Relaxed structures: P4/mmm Ba2Nb5O9(001) on Fm-3m Al(100)

4 cells of Ba2Nb5O9(001) on 9 of Al(100), with [010] along [011]; the film is strained by +1.2% and +1.2% in the plane and −0.7% along its normal. The learned potential PET-MAD placed the film on the substrate, for up to three pairs of terminations. DFT then relaxed up to 6 Å on each side of the interface, with the rest of the substrate held and the rest of the film rigid, and the same atoms of each slab alone.

The interface (54 Al, 8 Ba, 20 Nb and 36 O atoms), relaxed in r2SCAN+rVV10:
118
Lattice="8.4381 0 0 0 8.4381 0 0 0 35.84" pbc="T T F"
Al 1.404 1.403 6.574
Al 4.217 1.403 6.574
Al 7.029 1.403 6.574
Al 1.404 4.216 6.574
Al 4.217 4.216 6.574
Al 7.029 4.216 6.574
Al 1.404 7.028 6.574
Al 4.217 7.028 6.574
Al 7.029 7.028 6.574
Al 2.81 2.811 8.604
Al 5.623 2.811 8.604
Al 8.435 2.811 8.604
Al 2.81 5.624 8.604
Al 5.623 5.624 8.604
Al 8.435 5.624 8.604
Al 2.81 8.436 8.604
Al 5.623 8.436 8.604
Al 8.435 8.436 8.604
Al 1.406 1.406 10.618
Al 4.219 1.406 10.618
Al 7.031 1.406 10.618
Al 1.406 4.219 10.618
Al 4.219 4.219 10.618
Al 7.031 4.219 10.618
Al 1.406 7.032 10.618
Al 4.219 7.032 10.618
Al 7.031 7.032 10.618
Al 0 0 12.584
Al 2.811 0 12.622
Al 5.627 0 12.622
Al 0 2.811 12.622
Al 2.812 2.811 12.626
Al 5.627 2.812 12.626
Al 0 5.627 12.622
Al 2.812 5.627 12.626
Al 5.626 5.626 12.626
Al 1.404 1.404 14.494
Al 7.034 1.403 14.494
Al 1.403 7.034 14.493
Al 7.034 7.034 14.494
Al 4.219 1.354 14.571
Al 1.355 4.219 14.57
Al 4.219 4.219 14.551
Al 7.084 4.218 14.571
Al 4.219 7.084 14.572
Al 2.73 2.729 16.341
Al 5.71 2.727 16.342
Al 2.727 5.71 16.342
Al 5.709 5.708 16.342
Al 0 8.437 16.305
Al 2.729 0.002 16.993
Al 0.002 2.73 16.993
Al 8.436 5.707 16.995
Al 5.708 8.437 16.994
O 2.246 0 18.866
O 6.191 0 18.866
O 0 2.245 18.865
O 0 6.192 18.866
Nb 2.195 2.195 19.012
Nb 6.247 2.193 19.013
Nb 2.193 6.246 19.013
Nb 6.244 6.245 19.012
O 4.22 2.174 19.081
O 2.174 4.22 19.081
O 6.264 4.218 19.081
O 4.218 6.264 19.081
O 0 0 20.939
Nb 2.113 -0.001 20.975
Nb 6.326 0.001 20.974
Nb 8.437 2.113 20.974
Nb 0.001 6.325 20.975
O 4.219 0 21.073
Nb 4.219 2.109 21.123
O 0 4.22 21.074
Nb 2.11 4.219 21.123
Nb 6.33 4.219 21.124
Nb 4.219 6.33 21.123
O 4.219 4.219 21.168
Nb 2.097 2.097 23.029
Nb 6.341 2.097 23.03
Nb 2.097 6.341 23.03
Nb 6.341 6.341 23.03
O 2.083 0 23.109
O 6.355 0 23.109
O 0 2.084 23.109
O 0 6.355 23.109
O 4.219 2.087 23.221
O 2.087 4.219 23.221
O 6.352 4.219 23.221
O 4.219 6.352 23.221
Ba 0.002 0.002 25.024
Ba 4.221 0.002 25.024
Ba 0.002 4.221 25.024
Ba 4.221 4.221 25.024
O 2.107 2.108 25.175
O 6.326 2.108 25.175
O 2.107 6.327 25.175
O 6.326 6.327 25.175
Nb 2.112 2.109 27.141
Nb 6.331 2.109 27.141
Nb 2.112 6.328 27.141
Nb 6.331 6.328 27.141
O 0 2.111 27.154
O 4.219 2.111 27.154
O 2.114 4.216 27.154
O 6.332 4.216 27.154
O 0 6.33 27.154
O 4.219 6.33 27.154
O 2.114 8.435 27.154
O 6.332 8.435 27.154
Ba 0.011 0.001 28.939
Ba 4.23 0.001 28.939
Ba 0.011 4.22 28.939
Ba 4.23 4.22 28.939
O 2.101 2.104 29.101
O 6.32 2.104 29.101
O 2.101 6.323 29.101
O 6.32 6.323 29.101

The strained slab of P4/mmm Ba2Nb5O9(001) alone (8 Ba, 20 Nb and 36 O atoms), relaxed in r2SCAN+rVV10:
64
Lattice="8.4381 0 0 0 8.4381 0 0 0 24" pbc="T T F"
O 0.001 2.108 6.961
O 4.22 2.108 6.961
O 2.11 4.217 6.961
O 6.33 4.218 6.962
O 0.001 6.327 6.961
O 4.221 6.327 6.961
O 2.111 8.437 6.962
O 6.33 8.436 6.961
Nb 2.113 2.111 7.061
Nb 6.332 2.111 7.057
Nb 2.113 6.33 7.057
Nb 6.332 6.33 7.061
Nb 6.33 0.003 8.998
Nb 4.226 2.109 8.997
Nb 8.434 2.109 8.998
Nb 2.111 4.222 8.998
Nb 6.331 4.211 8.998
Nb 0.007 6.328 8.998
Nb 4.215 6.328 8.997
Nb 2.111 8.43 8.998
O 0.002 -0.001 9.066
O 4.221 -0.001 9.066
O 0.002 4.218 9.066
O 4.221 4.218 9.066
Nb 2.111 2.109 11.021
Nb 6.33 2.109 11.02
Nb 2.111 6.328 11.02
Nb 6.33 6.328 11.02
O 2.111 -0.001 11.136
O 0.002 2.109 11.136
O 4.22 2.109 11.136
O 2.112 4.218 11.136
O 6.33 4.218 11.136
O 0.001 6.328 11.136
O 4.221 6.328 11.136
O 6.331 8.437 11.136
Ba 0.003 0.001 12.989
Ba 4.222 0.001 12.989
Ba 0.003 4.22 12.989
Ba 4.222 4.22 12.989
O 2.109 2.107 13.14
O 6.328 2.107 13.14
O 2.109 6.326 13.14
O 6.328 6.326 13.14
O 0.001 2.11 15.119
Nb 2.113 2.108 15.106
O 4.22 2.11 15.119
Nb 6.332 2.108 15.106
O 2.115 4.215 15.118
O 6.334 4.215 15.118
O 0.001 6.329 15.119
Nb 2.113 6.327 15.106
O 4.22 6.329 15.119
Nb 6.332 6.327 15.106
O 2.115 8.435 15.118
O 6.334 8.435 15.118
Ba 0.012 0 16.904
Ba 4.231 0 16.904
Ba 0.012 4.219 16.904
Ba 4.231 4.219 16.904
O 2.102 2.103 17.065
O 6.321 2.103 17.065
O 2.102 6.322 17.065
O 6.321 6.322 17.065

The interface (54 Al, 8 Ba, 20 Nb and 36 O atoms), relaxed in r2SCAN+rVV10:
118
Lattice="8.4381 0 0 0 8.4381 0 0 0 38.4" pbc="T T F"
Al 1.404 1.403 7.413
Al 4.217 1.403 7.413
Al 7.029 1.403 7.413
Al 1.404 4.216 7.413
Al 4.217 4.216 7.413
Al 7.029 4.216 7.413
Al 1.404 7.028 7.413
Al 4.217 7.028 7.413
Al 7.029 7.028 7.413
Al 2.81 2.811 9.443
Al 5.623 2.811 9.443
Al 8.435 2.811 9.443
Al 2.81 5.624 9.443
Al 5.623 5.624 9.443
Al 8.435 5.624 9.443
Al 2.81 8.436 9.443
Al 5.623 8.436 9.443
Al 8.435 8.436 9.443
Al 1.406 1.406 11.457
Al 4.219 1.406 11.457
Al 7.031 1.406 11.457
Al 1.406 4.219 11.457
Al 4.219 4.219 11.457
Al 7.031 4.219 11.457
Al 1.406 7.032 11.457
Al 4.219 7.032 11.457
Al 7.031 7.032 11.457
Al 2.816 0.003 13.49
Al 5.629 0.002 13.483
Al 8.432 0.003 13.487
Al 2.815 2.815 13.483
Al 5.628 2.814 13.484
Al 8.435 2.815 13.484
Al 2.816 5.619 13.488
Al 5.629 5.622 13.484
Al 8.434 5.62 13.486
Al 1.402 1.42 15.39
Al 4.232 1.419 15.394
Al 7.026 1.417 15.401
Al 1.403 4.213 15.398
Al 4.231 4.213 15.401
Al 7.027 4.213 15.405
Al 1.401 7.026 15.383
Al 4.233 7.027 15.39
Al 7.027 7.028 15.399
Al 0.019 0.003 17.302
Al 5.617 0.014 17.343
Al 2.825 2.805 17.343
Al 0.004 5.625 17.342
Al 2.815 5.645 17.3
Al 2.808 8.431 17.259
Al 5.637 2.82 17.441
Al 8.416 2.813 17.383
Al 5.626 5.603 17.379
Ba 3.145 0.367 20.782
Ba 7.354 0.375 20.77
Ba 3.148 4.583 20.772
Ba 7.348 4.564 20.755
O 0.988 2.487 20.879
O 5.225 2.493 20.879
O 1.006 6.719 20.878
O 5.199 6.715 20.879
Nb 1.021 6.696 22.746
O 1.018 0.376 22.79
O 5.238 0.377 22.788
Nb 1.021 2.479 22.751
O 3.119 2.479 22.782
Nb 5.241 2.478 22.755
O 7.338 2.479 22.791
O 1.018 4.595 22.783
O 5.238 4.596 22.785
O 3.117 6.698 22.794
Nb 5.243 6.696 22.75
O 7.336 6.699 22.78
Ba 3.122 0.369 24.793
Ba 7.345 0.37 24.793
O 1.008 2.49 24.771
O 5.224 2.49 24.771
Ba 3.122 4.593 24.793
Ba 7.345 4.593 24.792
O 1.003 6.705 24.771
O 5.227 6.707 24.771
O 1.008 0.375 26.732
O 5.227 0.375 26.732
O 3.116 2.484 26.732
O 7.335 2.484 26.732
O 1.008 4.594 26.732
O 5.227 4.594 26.732
O 3.116 6.703 26.732
O 7.335 6.703 26.732
Nb 1.01 2.485 26.855
Nb 5.229 2.485 26.855
Nb 1.01 6.704 26.855
Nb 5.229 6.704 26.855
O 3.119 0.374 28.795
O 7.338 0.374 28.795
O 3.119 4.593 28.795
O 7.338 4.593 28.795
Nb 1.011 0.366 28.893
Nb 5.23 0.366 28.893
Nb 3.115 2.484 28.893
Nb 7.334 2.484 28.893
Nb 1.011 4.586 28.893
Nb 5.23 4.586 28.893
Nb 3.115 6.703 28.893
Nb 7.334 6.703 28.893
Nb 1.015 2.493 30.816
Nb 5.234 2.493 30.816
Nb 1.015 6.712 30.816
Nb 5.234 6.712 30.816
O 1.006 0.376 30.938
O 5.225 0.376 30.938
O 3.116 2.485 30.936
O 7.335 2.485 30.936
O 1.006 4.595 30.938
O 5.225 4.595 30.938
O 3.116 6.704 30.936
O 7.335 6.704 30.936

The strained slab of P4/mmm Ba2Nb5O9(001) alone (8 Ba, 20 Nb and 36 O atoms), relaxed in r2SCAN+rVV10:
64
Lattice="8.4381 0 0 0 8.4381 0 0 0 24" pbc="T T F"
O 1.012 2.486 6.966
O 5.231 2.486 6.966
O 1.012 6.705 6.966
O 5.231 6.705 6.966
Ba 3.123 0.377 7.074
Ba 7.342 0.377 7.074
Ba 3.123 4.596 7.074
Ba 7.342 4.596 7.074
O 1.012 0.377 8.887
O 5.232 0.377 8.887
Nb 1.012 2.486 8.898
O 3.121 2.486 8.887
Nb 5.231 2.486 8.898
O 7.34 2.486 8.887
O 1.012 4.596 8.887
O 5.232 4.596 8.887
Nb 1.012 6.705 8.898
O 3.121 6.705 8.887
Nb 5.231 6.705 8.898
O 7.34 6.705 8.887
O 1.012 2.487 10.869
O 5.231 2.487 10.869
O 1.012 6.706 10.869
O 5.231 6.706 10.869
Ba 3.121 0.376 11.038
Ba 7.34 0.376 11.038
Ba 3.121 4.595 11.038
Ba 7.34 4.595 11.038
O 1.011 0.375 12.865
O 5.23 0.375 12.865
O 3.119 2.484 12.865
O 7.338 2.484 12.865
O 1.011 4.594 12.865
O 5.23 4.594 12.865
O 3.119 6.704 12.865
O 7.338 6.704 12.865
Nb 1.012 2.486 12.988
Nb 5.231 2.486 12.988
Nb 1.012 6.705 12.988
Nb 5.231 6.705 12.988
O 3.122 0.375 14.928
O 7.341 0.375 14.928
O 3.122 4.594 14.928
O 7.341 4.594 14.928
Nb 1.014 0.367 15.026
Nb 5.233 0.367 15.026
Nb 3.118 2.485 15.026
Nb 7.337 2.485 15.026
Nb 1.014 4.586 15.026
Nb 5.233 4.586 15.026
Nb 3.118 6.704 15.026
Nb 7.337 6.704 15.026
Nb 1.018 2.494 16.949
Nb 5.237 2.494 16.949
Nb 1.018 6.713 16.949
Nb 5.237 6.713 16.949
O 1.008 0.377 17.07
O 5.228 0.377 17.07
O 3.118 2.485 17.069
O 7.337 2.485 17.069
O 1.008 4.596 17.07
O 5.228 4.596 17.07
O 3.118 6.704 17.069
O 7.337 6.704 17.069
